Relaxed structures: amorphous Ge29Si24Te31Se16

A learned potential made each cell by melting and quenching, and DFT then relaxed it at 0 K.

A cell of the glass, with its volume free (29 Ge, 16 Se, 24 Si and 31 Te atoms), relaxed in r2SCAN+rVV10:
100
Lattice="14.122 0 0 0 14.122 0 0 0 14.122" pbc="T T T"
Ge 7.419 4.083 0.178
Si 9.526 10.025 0.236
Se 4.843 3.909 0.269
Te 10.699 2.825 0.496
Ge 2.623 7.633 0.561
Te 5.624 13.085 0.93
Si 14.038 0.019 0.962
Ge 11.196 11.588 1.085
Se 7.312 1.886 1.333
Se 13.065 8.411 1.424
Ge 1.533 12.472 1.572
Ge 6.532 7.636 1.715
Te 4.35 9.236 1.885
Te 9.387 13.002 2.348
Ge 0.871 7.242 2.358
Te 8.093 9.771 2.446
Ge 3.567 13.584 2.443
Te 13.819 4.843 2.525
Si 12.657 10.326 2.587
Ge 10.362 1.44 2.831
Ge 5.742 2.732 2.924
Se 10.044 6.289 2.95
Te 13.036 0.718 3.139
Ge 6.548 5.127 3.12
Te 3.216 1.872 3.287
Ge 0.665 11.073 3.399
Te 4.106 5.935 3.934
Si 11.853 5.353 4.033
Ge 9.629 8.37 4.145
Te 1.562 8.799 4.356
Te 4.375 12.039 4.531
Te 11.58 9.993 4.834
Se 11.238 3.316 4.908
Te 6.944 1.627 5.031
Ge 9.26 12.099 5.054
Ge 7.778 5.33 5.383
Ge 6.755 13.107 5.4
Te 0.394 12.36 5.67
Se 12.492 6.674 5.758
Se 10.639 14.05 5.793
Te 1.638 4.562 5.998
Si 8.233 7.621 6.028
Te 6.068 8.954 6.23
Si 4.573 6.825 6.251
Ge 4.66 2.596 6.398
Si 9.632 4.098 6.417
Si 2.786 12.538 6.498
Si 11.093 5.727 7.326
Se 13.41 1.547 7.429
Te 6.061 5.137 7.438
Si 2.499 6.487 7.43
Te 3.077 0.569 7.633
Te 0.752 8.337 7.785
Si 6.45 13.442 7.801
Si 9.66 7.44 7.941
Si 10.034 0.487 7.95
Ge 0.223 3.668 8.033
Si 8.796 2.527 8.057
Se 3.283 11.001 8.15
Ge 6.377 1.768 8.154
Te 10.688 9.637 8.596
Te 8.682 12.578 8.665
Ge 12.651 5.144 9.035
Si 5.123 12.036 9.141
Si 12.069 0.731 9.165
Se 12.553 12.577 9.446
Se 2.097 3.321 9.526
Si 2.759 5.498 9.569
Si 13.754 7.181 9.743
Te 8.523 6.375 10.022
Te 6.099 9.775 9.966
Ge 9.26 3.636 10.176
Si 12.043 8.631 10.444
Te 5.401 2.027 10.727
Si 11.61 3.919 10.796
Te 4.922 5.524 10.834
Si 1.485 6.738 11.056
Ge 12.66 1.79 11.252
Se 2.743 8.602 11.321
Te 5.107 13.301 11.345
Ge 1.137 1.235 11.389
Te 1.491 12.451 11.493
Si 13.116 12.192 11.641
Ge 10.533 7.206 11.653
Te 8.911 0.465 11.754
Ge 7.75 2.825 12.014
Se 12.273 10.122 12.169
Si 6.27 9.99 12.497
Se 11.659 5.342 12.601
Si 11.079 1.049 12.92
Se 8.224 11.21 12.921
Te 1.183 5.114 12.957
Te 6.544 7.589 13.174
Ge 1.027 8.869 13.167
Ge 3.774 5.767 13.36
Ge 2.066 11.108 13.722
Ge 12.28 13.237 13.677
Se 10.022 7.846 13.905
Te 1.502 1.663 14.012
Ge 4.534 10.962 13.96

A cell of the glass, with its volume free (29 Ge, 16 Se, 24 Si and 31 Te atoms), relaxed in r2SCAN+rVV10:
100
Lattice="14.2677 0 0 0 14.2677 0 0 0 14.2677" pbc="T T T"
Ge 1.927 4.325 0.383
Ge 7.943 10.084 0.414
Ge 10.978 0.086 0.576
Ge 3.907 5.66 1.035
Te 7.628 6.546 1.083
Te 1.224 9.642 1.206
Si 13.257 0.926 1.332
Se 3.998 12.595 1.459
Te 8.633 2.074 1.564
Si 3.871 1.907 1.847
Se 5.253 3.774 1.849
Se 12.876 3.146 1.949
Ge 7.508 13.983 1.977
Ge 13.899 7.742 2.111
Si 0.765 3.743 2.424
Te 11.043 12.359 2.421
Si 5.165 14.266 2.483
Ge 6.791 10.014 2.666
Si 4.586 10.898 2.887
Se 11.768 8.638 2.97
Te 0.52 14.097 3.041
Ge 4.121 7.077 3.073
Si 6.5 7.637 3.059
Ge 2.903 9.218 3.149
Si 1.977 1.895 3.316
Ge 8.897 12.955 3.802
Te 9.806 5.207 3.967
Te 0.539 5.783 3.984
Ge 8.67 2.795 4.081
Si 8.009 6.858 4.701
Si 7.882 10.797 4.672
Se 5.298 14.033 4.788
Si 4.397 11.916 4.949
Ge 3.185 5.838 5.061
Ge 1.283 9.504 5.071
Ge 9.591 0.704 5.164
Se 6.542 2.995 5.162
Si 11.602 9.141 5.186
Te 12.173 1.037 5.351
Ge 9.224 8.888 5.431
Te 2.464 1.845 5.782
Te 12.197 11.491 5.905
Te 2.104 11.922 5.908
Ge 1.671 4.254 6.435
Te 5.989 10.628 6.425
Se 6.667 6.306 6.512
Te 12.464 7.172 6.622
Te 2.711 7.873 6.776
Si 7.334 4.168 6.942
Te 8.426 0.459 7.502
Se 9.576 4.22 7.485
Si 12.029 1.42 7.812
Ge 8.758 11.676 7.904
Te 8.835 8.736 8.042
Ge 0.522 7 8.328
Se 13.751 2.827 8.44
Ge 11.228 11.647 8.424
Si 9.942 2.198 8.548
Se 4.238 0.337 8.568
Si 11.251 8.09 8.719
Se 6.383 3.263 8.81
Te 0.404 9.576 9.148
Te 0.47 13.24 9.088
Si 12.244 13.73 9.053
Te 2.664 4.212 9.152
Te 5.465 7.318 9.677
Si 0.703 1.37 9.791
Si 2.989 1.78 9.849
Si 5.054 4.802 9.824
Te 11.775 5.972 9.989
Ge 12.152 9.939 9.975
Se 3.856 11.332 10.341
Ge 5.197 13.251 10.31
Te 7.704 12.273 10.413
Ge 5.899 10.039 10.769
Te 9.752 1.946 11.083
Ge 11.906 0.455 11.221
Se 8.347 4.969 11.636
Te 2.031 6.842 11.741
Te 9.068 8.625 11.731
Ge 13.94 11.899 11.75
Si 13.923 1.703 11.827
Ge 7.018 6.949 11.771
Si 10.166 6.338 11.913
Ge 0.985 9.378 11.911
Si 3.871 1.878 12.072
Se 13.275 3.886 12.066
Te 5.091 4.077 12.236
Se 5.364 0.186 12.369
Se 11.731 12.878 12.739
Te 12.706 8.962 12.834
Si 0.506 5.364 13.06
Te 1.564 12.837 13.273
Te 5.368 9.74 13.574
Ge 0.594 0.888 13.843
Ge 5.584 7.065 13.828
Si 2.642 2.097 14.088
Te 7.976 12.733 14.052
Te 10.882 5.61 14.192
Ge 13.184 6.798 14.186

A cell of the glass, with its volume free (29 Ge, 16 Se, 24 Si and 31 Te atoms), relaxed in r2SCAN+rVV10:
100
Lattice="14.3287 0 0 0 14.3287 0 0 0 14.3287" pbc="T T T"
Ge 1.96 2.303 0.282
Te 2.758 9.586 0.483
Te 9.141 1.941 0.702
Te 13.955 1.05 0.834
Ge 12.835 3.451 0.761
Si 2.537 7.247 1.313
Te 5.78 11.966 1.642
Si 0.299 6.871 1.823
Ge 11.92 11.239 1.815
Te 9.746 9.634 1.878
Te 6.003 3.195 2.131
Te 1.436 12.589 2.057
Ge 3.832 13.71 2.148
Ge 8.431 13.75 2.102
Ge 10.896 3.216 2.257
Ge 0.084 4.574 2.289
Si 4.43 9.975 2.333
Si 2.082 3.338 2.414
Te 10.525 5.885 2.57
Te 6.095 8.101 2.789
Si 3.952 6.823 3.128
Ge 4.008 4.441 3.316
Ge 14.039 0.157 3.515
Te 10.686 13.023 3.484
Ge 13.678 7.822 3.826
Ge 13.268 10.263 3.861
Ge 1.69 1.618 4.021
Ge 12.14 2.061 4.067
Si 6.027 1.683 4.196
Se 7.872 0.372 4.321
Ge 3.902 0.493 4.421
Si 13.356 4.083 4.364
Si 3.315 10.141 4.393
Ge 1.21 11.322 4.358
Si 12.12 6.056 4.515
Se 8.038 4.763 4.748
Si 3.033 7.905 5.005
Ge 9.365 11.224 5.311
Se 0.922 7.194 5.545
Si 6.481 3.377 5.768
Te 5.077 11.242 5.819
Te 4.106 4.138 5.938
Te 0.768 3.181 5.976
Te 11.881 10.575 6.178
Te 10.721 2.156 6.313
Te 1.113 13.022 6.289
Ge 11.651 13.813 6.43
Ge 8.981 5.8 6.671
Se 11.337 6.321 6.669
Ge 3.747 13.571 6.659
Te 8.155 8.37 6.764
Se 4.156 7.457 6.916
Te 9.187 13.081 7.505
Ge 5.457 9.286 7.805
Te 7.13 2.554 8.082
Se 1.234 9.728 8.098
Ge 12.628 2.258 8.271
Ge 8.804 4.464 8.769
Ge 11.477 10.045 8.843
Te 1.816 5.013 9.054
Ge 9.445 8.335 9.129
Te 12.766 13.883 9.058
Si 10.724 12.321 9.429
Te 2.614 1.23 9.486
Se 5.617 6.065 9.529
Si 13.776 9.626 9.542
Ge 10.712 3.158 9.748
Te 8.045 10.389 10.038
Si 2.155 10.304 10.111
Te 4.231 11.784 10.1
Ge 7.88 6.303 10.17
Se 13.482 7.452 10.172
Ge 5.571 3.824 10.636
Si 1.288 6.787 10.717
Ge 3.026 3.49 10.867
Te 9.157 1.368 10.989
Se 2.914 8.382 11.092
Se 0.278 11.056 11.183
Si 3.462 13.962 11.234
Se 11.31 4.734 11.501
Se 13.981 2.122 11.594
Ge 10.277 12.34 11.841
Si 7.579 6.604 12.539
Si 7.861 10.001 12.53
Te 11.625 10.121 12.529
Te 5.246 0.849 12.608
Si 1.263 3.426 12.571
Si 12.27 3.116 12.768
Si 1.074 5.763 12.824
Si 10.658 1.393 13.004
Te 5.947 8.482 13.008
Te 7.937 12.461 13.044
Se 2.079 13.338 12.966
Te 6.65 4.395 13.099
Se 11.729 13.717 13.172
Se 9.587 6.837 13.607
Si 9.663 9.111 13.735
Se 3.118 5.811 13.936
Te 13.577 7.181 13.883
Si 3.379 0.417 14.281

A cell of the glass, with its volume free (29 Ge, 16 Se, 24 Si and 31 Te atoms), relaxed in r2SCAN+rVV10:
100
Lattice="14.2372 0 0 0 14.2372 0 0 0 14.2372" pbc="T T T"
Si 10.549 13.985 0.135
Te 9.116 3.425 0.639
Te 0.093 2.43 0.796
Ge 3.843 5.032 0.852
Se 12.399 12.974 1.03
Te 3.108 7.749 1.134
Te 4.113 1.456 1.206
Te 6.694 10.078 1.238
Si 6.09 13.971 1.249
Ge 10.5 9.573 1.258
Si 9.489 1.183 1.702
Te 12.572 5.531 1.92
Ge 4.919 11.936 1.88
Te 6.564 6.184 2.222
Si 5.314 8.349 2.365
Ge 12.254 8.083 2.652
Se 7.664 0.325 2.828
Se 1.513 12.777 3.007
Ge 2.318 0.854 3.277
Si 11.867 13.35 3.251
Ge 0.672 2.821 3.389
Te 2.85 4.523 3.375
Te 11.22 1.558 3.498
Ge 5.155 2.925 3.473
Te 0.409 8.742 3.749
Se 10.247 11.906 3.858
Se 8.729 8.566 4.271
Si 13.881 12.863 4.337
Te 8.958 4.405 4.6
Te 4.446 9.137 4.609
Ge 4.536 12.043 4.581
Ge 7.428 6.569 4.714
Ge 10.973 7.941 4.778
Te 4.281 0.862 5.018
Ge 13.705 10.616 5.232
Se 12.916 4.47 5.556
Ge 10.898 5.669 5.771
Ge 5.065 6.691 5.773
Se 6.684 12.428 5.916
Se 14.217 0.288 5.961
Ge 11.634 9.805 6.254
Ge 9.838 11.561 6.333
Ge 11.217 1.307 6.893
Se 1.959 6.565 7.068
Te 2.96 12.035 7.053
Si 0.645 11.121 7.221
Te 5.044 3.936 7.316
Se 1.324 3.054 7.529
Te 8.483 2.127 7.725
Si 6.624 11.184 7.804
Si 13.858 13.146 7.806
Ge 13.636 4.65 7.932
Ge 5.865 7.549 8.024
Se 7.711 9.172 7.978
Se 10.273 5.845 8.106
Si 2.77 4.664 8.163
Te 11.341 13.098 8.16
Te 12.285 8.624 8.547
Ge 6.882 5.356 8.767
Si 0.338 9.567 8.848
Si 4.493 10.945 8.784
Si 1.933 7.899 8.928
Se 12.131 2.609 8.952
Si 10.139 3.74 8.981
Te 4.607 0.84 9.292
Si 7.205 0.686 9.533
Ge 4.162 8.665 9.469
Te 8 12.552 9.535
Te 0.508 0.133 9.856
Ge 4.206 12.666 10.393
Ge 2.996 5.096 10.565
Ge 5.469 5.208 10.794
Si 1.37 6.838 10.923
Si 0.585 10.586 10.923
Si 1.871 12.555 11.004
Te 13.298 5.814 11.188
Te 9.706 4.557 11.327
Se 6.68 10.255 11.619
Te 10.07 8.311 11.656
Si 5.035 8.661 11.746
Te 12.65 11.593 11.721
Ge 7.571 1.369 11.812
Te 1.833 3.067 11.771
Ge 3.946 1.349 12.247
Si 1.451 8.826 12.225
Si 5.433 12.07 12.315
Se 6.143 6.801 12.471
Se 11.357 1.004 12.589
Si 9.561 2.406 12.614
Te 5.873 3.243 12.593
Ge 11.672 9.633 13.183
Ge 6.941 13.7 13.244
Si 3.443 9.293 13.341
Te 1.76 13.018 13.5
Te 9.027 12.148 13.611
Ge 13.801 5.929 13.864
Si 3.802 11.544 13.962
Te 14.019 8.607 14.096
Ge 1.536 4.381 14.15
Te 9.305 7.473 14.228

A cell of the glass, with its volume free (29 Ge, 16 Se, 24 Si and 31 Te atoms), relaxed in r2SCAN+rVV10:
100
Lattice="14.2578 0 0 0 14.2578 0 0 0 14.2578" pbc="T T T"
Se 11.987 0.337 0.002
Te 10.858 6.212 0.011
Te 3.608 6.396 0.094
Si 4.222 1.346 0.187
Te 0.077 3.761 0.494
Ge 8.827 4.573 0.67
Te 10.348 10.571 0.677
Se 0.152 7.757 0.864
Si 12.821 11.142 1.096
Te 6.586 1.328 1.192
Ge 9.008 13.043 1.176
Si 2.256 7.62 1.765
Si 12.66 13.373 1.809
Ge 12.489 5.159 2.017
Se 3.091 1.978 2.077
Te 8.145 7.967 2.087
Si 13.633 9.321 2.398
Se 0.355 0.016 2.474
Te 11.286 2.645 2.508
Se 3.062 9.64 2.454
Te 7.137 11.779 2.678
Te 5.66 5.406 2.887
Ge 14.063 2.435 3.015
Ge 8.196 5.58 3.021
Si 5.038 1.487 3.209
Ge 9.608 9.99 3.313
Te 10.764 13.268 3.472
Te 1.805 5.829 3.709
Si 1.173 9.699 3.821
Te 11.954 8.402 3.996
Si 5.482 3.43 4.362
Ge 8.422 1.219 4.602
Se 4.776 14.031 4.657
Si 10.921 3.392 4.897
Se 0.631 11.573 4.925
Ge 7.098 13.309 4.906
Si 8.898 4.544 5.112
Si 1.761 7.907 5.272
Ge 3.484 4.132 5.432
Se 2.07 2.257 5.521
Te 12.943 4.737 5.528
Ge 12.523 14.05 5.554
Se 3.991 8.223 5.692
Ge 7.22 3.049 5.959
Ge 13.246 10.073 6.144
Te 7.576 9.618 6.271
Te 10.45 1.445 6.503
Te 9.619 6.35 6.693
Te 11.431 11.938 6.768
Ge 7.145 12.137 7.173
Si 1.162 7.394 7.515
Si 1.084 2.443 7.608
Te 4.52 11.837 7.559
Si 4.112 4.735 7.673
Ge 3.491 7.009 7.748
Te 0.917 14.174 7.766
Ge 13.194 3.562 7.928
Ge 6.449 4.225 8.064
Si 7.75 6.308 8.412
Si 6.864 8.543 8.412
Te 0.982 9.735 8.541
Si 14.203 5.684 8.641
Te 11.161 8.636 8.66
Te 7.497 0.428 8.873
Ge 2.717 3.411 9.116
Si 4.674 8.34 9.277
Se 9.421 11.354 9.693
Si 12.443 6.765 9.753
Te 12.94 12.324 9.814
Si 3.06 9.885 10.044
Ge 6.617 2.709 10.094
Ge 4.223 11.981 10.107
Se 10.899 4.989 10.156
Ge 7.697 9.804 10.304
Ge 0.723 14.059 10.392
Si 8.821 5.959 10.523
Ge 4.219 2.06 10.611
Te 1.566 5.299 10.566
Si 9.026 13.467 10.568
Se 5.264 6.987 11.086
Ge 3.195 14.016 11.077
Te 13.723 1.972 11.177
Ge 11.277 9.277 11.232
Ge 11.438 14.082 11.343
Ge 6.124 11.23 11.578
Si 7.849 4.134 11.748
Se 13.046 7.654 11.755
Te 8.858 8.104 12.044
Se 2.274 9.119 12.067
Ge 11.737 11.611 12.225
Ge 11.943 4.303 12.586
Te 7.506 13.215 12.619
Te 3.52 3.133 12.849
Si 4.233 8.23 12.758
Te 9.635 2.698 12.947
Se 13.858 11.136 13.322
Se 6.818 5.003 13.597
Te 3.401 13.374 13.606
Ge 0.104 1.129 13.805
Te 5.714 9.944 13.829

A cell of the glass, with its volume free (29 Ge, 16 Se, 24 Si and 31 Te atoms), relaxed in r2SCAN+rVV10:
100
Lattice="14.2302 0 0 0 14.2302 0 0 0 14.2302" pbc="T T T"
Se 0.204 1.108 0.248
Ge 7.216 7.68 0.215
Te 4.664 6.795 0.632
Te 9.75 13.877 0.614
Te 0.052 8.732 0.728
Se 3.349 13.782 0.854
Ge 1.953 10.743 0.967
Te 6.499 2.242 1.122
Te 12.635 4.724 1.34
Si 5.579 14.1 1.327
Ge 0.535 6.227 1.418
Ge 10.842 10.741 1.878
Se 7.655 9.354 2.114
Te 13.209 12.305 2.135
Ge 11.016 1.451 2.18
Te 3.579 2.928 2.619
Se 8.82 5.769 2.721
Si 3.749 7.523 2.849
Te 3.254 9.995 3.226
Ge 0.068 9.877 3.435
Ge 1.764 6.265 3.539
Si 7.69 7.602 3.531
Te 11.712 8.712 3.531
Te 6.099 13.151 3.611
Ge 11.679 13.728 3.74
Te 13.789 2.452 3.954
Ge 1.785 3.893 4.24
Te 9.743 11.931 4.195
Te 9.188 2.009 4.28
Ge 5.535 6.906 4.302
Si 6.832 1.051 4.705
Ge 5.096 2.686 4.685
Ge 8.37 4.515 4.755
Si 6.044 4.786 5.378
Te 12.122 5.907 5.517
Te 0.851 7.671 5.524
Se 8.815 8.025 5.524
Te 2.419 13.991 5.469
Ge 11.362 10.344 5.579
Si 0.214 0.924 5.905
Se 5.142 8.733 5.9
Si 12.711 13.542 5.948
Se 13.547 11.395 6.051
Si 3.752 1.699 6.415
Si 9.984 5.005 6.498
Ge 2.364 3.616 6.61
Se 7.23 0.53 6.894
Si 7.143 8.648 7.004
Si 12.846 4.256 7.321
Se 10.903 3.069 7.425
Ge 0.355 2.65 7.564
Ge 2.853 8.028 7.551
Ge 5.796 4.977 7.742
Ge 3.343 5.495 7.845
Si 10.352 10.15 7.798
Te 7.907 10.915 7.816
Te 11.01 13.78 7.843
Te 4.48 11.477 8.028
Si 5.31 1.219 8.071
Ge 9.2 6.06 8.539
Si 6.994 6.904 8.528
Se 13.386 5.693 9.038
Se 0.966 13.289 8.978
Te 10.924 8.066 9.118
Si 11.558 11.66 9.16
Si 5.032 13.507 9.379
Ge 5.757 3.202 9.544
Te 0.738 9.185 9.642
Te 8.562 2.351 9.821
Ge 0.982 2.588 9.978
Ge 13.892 11.533 9.97
Te 2.967 4.311 10.234
Si 9.729 4.586 10.344
Se 3.792 7.882 10.402
Ge 3.17 10.367 10.373
Se 7.146 13.208 10.367
Si 12.049 4.869 10.733
Ge 6.116 7.459 10.692
Si 1.554 0.361 10.786
Si 3.8 13.988 11.321
Te 12.027 0.877 11.397
Si 13.29 3.041 11.427
Te 10.307 11.566 11.362
Ge 9.709 8.985 11.466
Ge 7.201 0.955 11.737
Se 4.884 1.677 12.042
Te 7.086 9.487 12.048
Te 6.337 5.315 12.226
Se 12.395 6.634 12.169
Ge 8.944 5.506 12.388
Si 14.151 0.039 12.456
Te 14.068 11.767 12.611
Te 3.765 10.146 13.335
Si 4.218 12.627 13.262
Ge 10.359 7.391 13.371
Ge 14.011 3.38 13.723
Si 8.344 1.444 13.84
Te 9.875 3.451 13.805
Te 1.939 4.831 13.916
Se 6.464 12.787 13.889
